Relaxed structures: amorphous Si69Ca31 oxynitride with 50% N

A learned potential made each cell by melting and quenching, and DFT then relaxed it at 0 K.

A cell of the glass, with its volume free (Ca14N30O29Si30), relaxed in r2SCAN+rVV10:
103
Lattice="11.2777 0 0 0 11.2777 0 0 0 11.2777" pbc="T T T"
O 2.85 9.765 0.363
O 6.482 6.628 0.647
N 2.309 1.056 0.67
O 7.753 4.511 0.812
Si 4.322 9.113 0.783
N 0.16 10.345 0.827
N 8.499 9.856 1.143
Si 1.811 10.815 1.181
Ca 4.391 1.925 1.336
O 5.478 10.216 1.267
O 7.133 0.95 1.414
O 4.438 4.206 1.663
Si 7.428 5.818 1.787
Si 7.023 10.568 1.753
O 10.256 3.256 1.856
Si 10.132 9.944 1.906
N 0.22 5.76 2.051
O 3.811 8.299 2.142
Ca 8.086 2.898 2.342
N 8.753 6.572 2.498
Ca 2.606 6.218 2.712
Si 10.983 4.33 2.758
Si 10.351 6.888 2.786
N 10.718 8.604 2.824
O 2.263 10.556 2.753
O 9.817 11.171 2.989
Si 5.219 4.262 3.12
N 6.572 5.261 3.165
Si 3.091 9.235 3.374
N 7.079 10.44 3.403
N 5.533 2.61 3.566
Si 8.488 0.043 3.923
O 4.018 4.942 4.13
N 2.078 8.135 4.119
N 8.229 1.652 4.316
Si 0.412 8.348 4.278
N 4.266 9.854 4.341
N 11.097 4.054 4.396
N 10.89 6.829 4.531
Si 5.879 10.075 4.637
Si 6.576 1.891 4.69
Ca 7.69 6.746 4.735
Ca 3.585 1.06 4.779
O 8.805 10.328 5.197
N 5.857 0.418 5.324
Si 0.255 5.43 5.31
O 0.161 9.515 5.434
Si 3.557 4.779 5.725
N 1.995 5.509 5.719
N 6.497 8.852 5.696
Ca 10.338 2.337 5.831
Ca 3.66 8.243 6.181
Si 10.086 9.951 6.211
N 3.818 3.215 6.261
N 6.646 2.477 6.391
O 2.789 0.257 6.59
Si 7.763 9.549 6.556
O 7.079 5.405 6.699
O 4.491 5.88 6.676
O 10.331 0.162 6.823
Si 6.375 0.727 6.917
N 11.115 5.526 7.03
N 9.19 8.742 6.965
Si 7.401 3.83 7.239
O 0.863 2.429 7.346
Si 5.013 2.786 7.307
Si 1.533 5.932 7.35
N 9.019 3.546 7.49
N 7.414 10.899 7.547
O 2.048 7.393 7.727
Ca 0.974 0.051 7.771
Si 5.73 5.609 7.793
Si 3.693 0.085 7.901
N 5.039 1.149 7.925
O 4.053 9.764 7.941
Si 10.062 4.741 8.172
N 5.893 3.92 8.265
O 2.088 4.791 8.367
Si 1.265 3.374 8.581
Ca 9.349 1.044 8.867
Ca 9.757 7.942 9.006
Ca 5.913 9.865 9.108
O 11.085 3.867 9.207
N 5.851 6.423 9.188
O 2.845 0.322 9.278
O 9.395 5.716 9.263
Ca 2.728 8.565 9.515
O 0.72 9.406 9.453
O 2.181 2.767 9.785
N 0.306 0.798 9.88
N 9.607 10.209 9.875
N 7.529 8.463 10.07
Si 1.863 1.259 10.339
Si 11.166 10.496 10.368
O 7.155 11.134 10.449
Si 6.24 7.441 10.48
O 8.431 2.193 10.629
N 4.793 8.335 10.704
Si 8.272 9.808 10.716
Ca 5.803 4.467 10.761
O 5.744 2.182 10.899
Si 7.121 1.389 11.062
Ca 9.721 4.143 11.06

A cell of the glass, with its volume free (Ca13N30O28Si30), relaxed in r2SCAN+rVV10:
101
Lattice="10.8302 0 0 0 10.8302 0 0 0 10.8302" pbc="T T T"
Si 5.788 3.905 0.021
Si 5.955 9.62 0.015
N 7.363 4.394 0.264
Ca 3.556 1.167 0.403
Ca 8.843 8.04 0.421
O 0.166 6.957 0.499
N 10.068 4.378 0.684
O 9.138 1.857 0.964
Si 8.962 0.104 1.13
N 1.373 0.32 1.134
Ca 5.616 6.654 1.249
N 7.246 10.336 1.161
Ca 2.84 4.735 1.317
O 5.217 8.949 1.416
Si 10.574 5.797 1.536
O 0.934 2.915 1.698
Si 10.131 2.957 1.734
O 5.285 3.922 1.733
Ca 2.888 8.551 1.711
Ca 7.423 3.153 2.333
O 9.307 6.499 2.272
Si 6.54 9.318 2.391
N 3.302 2.412 2.498
O 1.011 5.536 2.544
Si 0.557 10.64 2.533
N 9.659 10.694 2.65
O 3.944 6.588 2.823
N 7.08 7.766 2.766
Si 1.746 2.398 3.061
Si 4.659 3.112 3.122
N 1.193 9.188 3.131
N 9.558 3.118 3.32
Si 8.133 6.64 3.459
O 0.939 1.113 3.592
O 5.831 10.103 3.617
N 5.876 2.184 3.839
N 7.774 5.076 4.08
O 1.51 3.562 4.214
O 4.404 4.396 4.154
Si 1.174 5.178 4.213
Si 3.939 6.056 4.382
Si 9.231 4.264 4.533
Si 5.761 0.665 4.577
Ca 9.641 1.092 4.636
O 8.703 7.549 4.729
N 10.447 5.468 4.818
Si 1.275 9.092 4.764
N 2.38 5.941 5.053
O 4.208 0.44 5.185
O 2.952 8.855 5.226
Ca 6.643 8.572 5.312
N 5.082 6.62 5.533
N 7.084 0.255 5.557
Si 10.013 6.989 5.568
O 1.393 10.601 5.566
Ca 6.069 4.181 5.687
N 0.285 8.212 5.792
Si 3.021 10.396 5.855
O 9.147 3.253 5.973
Ca 2.641 4.05 6.87
Ca 2.211 7.459 6.962
N 9.413 6.548 7.082
Si 7.07 0.373 7.216
O 1.564 2.118 7.227
Si 5.059 6.922 7.21
O 4.781 3.193 7.348
Si 8.619 3.094 7.564
O 7.56 4.373 7.555
N 5.185 8.722 7.625
N 3.026 10.377 7.551
O 8.168 1.545 7.651
N 6.765 6.899 7.699
O 7.724 9.677 7.765
Si 8.089 5.929 7.925
N 5.593 0.658 7.964
O 0.599 4.859 7.997
N 3.831 6.093 8.012
Si 2.075 0.89 8.14
Ca 10.239 9.527 8.122
Si 10.522 6.134 8.354
Si 6.705 8.457 8.44
Si 4.536 10.159 8.384
Si 4.867 2.142 8.582
N 0.601 7.489 8.75
O 3.29 1.647 9.012
N 0.811 0.424 9.12
O 9.285 3.307 9.073
Ca 0.794 3.062 9.386
N 9.044 5.897 9.394
Si 3.507 5.644 9.602
O 2.645 4.265 9.847
N 5.4 2.505 10.13
N 6.815 8.364 10.093
N 4.583 10.168 10.078
Si 1.36 7.486 10.247
Si 8.81 4.46 10.305
O 4.937 5.273 10.425
O 1.541 9.042 10.627
Si 0.641 10.473 10.617
N 2.815 6.764 10.7
N 9.778 10.092 10.702

A cell of the glass, with its volume free (Ca13N28O29Si29), relaxed in r2SCAN+rVV10:
99
Lattice="10.8392 0 0 0 10.8392 0 0 0 10.8392" pbc="T T T"
O 4.958 7.274 0.01
Ca 10.3 8.666 0.133
Si 6.853 2.368 0.337
Ca 10.617 2.992 0.268
O 8.353 5.93 0.776
O 3.222 10.749 0.781
Si 1.649 0.374 0.851
Si 3.629 6.781 0.899
N 6.594 3.867 1.163
N 7.329 1.017 1.277
Si 8.756 0.126 1.389
N 5.491 9.707 1.394
Ca 7.007 7.82 1.481
O 8.576 9.393 1.595
Ca 3.153 3.008 1.745
N 4.206 5.392 1.682
O 0.445 7.271 1.721
N 3.044 8.217 1.662
N 1.185 1.67 1.834
N 0.835 9.977 1.783
Si 7.949 4.766 1.853
Si 3.901 9.677 1.953
Si 6.043 0.268 2.104
N 9.269 3.774 2.213
O 5.19 1.702 2.336
Si 1.406 8.365 2.345
Si 5.576 4.894 2.508
N 9.54 0.866 2.778
Si 0.447 0.526 2.901
N 7.025 5.694 2.974
Si 9.078 2.486 3.302
N 3.752 10.313 3.507
O 6.318 0.014 3.733
Ca 0.521 4.735 3.703
Si 5.844 2.33 3.764
N 5.146 3.893 3.813
O 7.491 2.421 3.932
O 2.461 3.256 3.99
N 1.685 8.506 4.044
N 1.039 0.291 4.441
Si 2.339 10.041 4.505
O 9.953 2.888 4.599
N 10.513 6.629 4.718
Si 3.855 3.271 4.808
Si 4.81 0.037 4.874
N 4.781 1.774 4.989
Ca 8.225 10.722 5.048
Ca 8.246 4.877 5.167
Si 1.166 7.393 5.24
Ca 1.009 2.132 5.746
N 2.491 6.492 5.774
O 8.681 8.752 5.778
Si 9.744 7.523 5.938
N 3.46 10.208 5.861
O 0.872 4.321 6.013
O 6.07 10.525 6.058
N 3.564 3.992 6.32
Si 2.185 5.077 6.588
N 0.406 8.17 6.638
O 8.891 6.433 6.856
Ca 4.134 7.567 6.988
O 8.424 3.567 7.135
O 1.782 0.691 7.492
Si 3.106 10.534 7.485
Si 4.575 4.105 7.679
Ca 10.292 4.644 7.666
Si 6.015 10.435 7.711
Ca 7.902 8.289 7.938
O 4.922 5.642 8.004
O 5.694 8.855 8.045
N 5.952 3.118 8.102
Si 1.06 8.695 8.122
N 4.554 0.443 8.261
O 9.867 1.169 8.293
N 2.72 9.077 8.253
N 1.852 5.104 8.363
Si 7.575 3.524 8.482
N 7.463 10.778 8.46
O 0.843 2.631 8.594
Si 0.599 0.786 8.681
O 0.178 9.936 8.738
N 3.669 3.163 8.87
Si 4.888 1.994 8.954
Si 2.066 3.557 9.195
Si 8.58 0.869 9.259
O 7.767 5.03 9.251
O 0.751 7.568 9.283
Si 1.183 6.045 9.702
N 8.009 2.449 9.82
O 8.68 7.523 9.806
N 10.481 5.298 9.976
Ca 4.409 9.308 9.999
Si 8.939 5.953 10.087
O 1.287 0.773 10.168
Ca 5.482 5.227 10.191
O 5.416 1.884 10.491
O 9.375 0.325 10.68
O 2.456 6.294 10.696
O 1.882 3.665 10.785
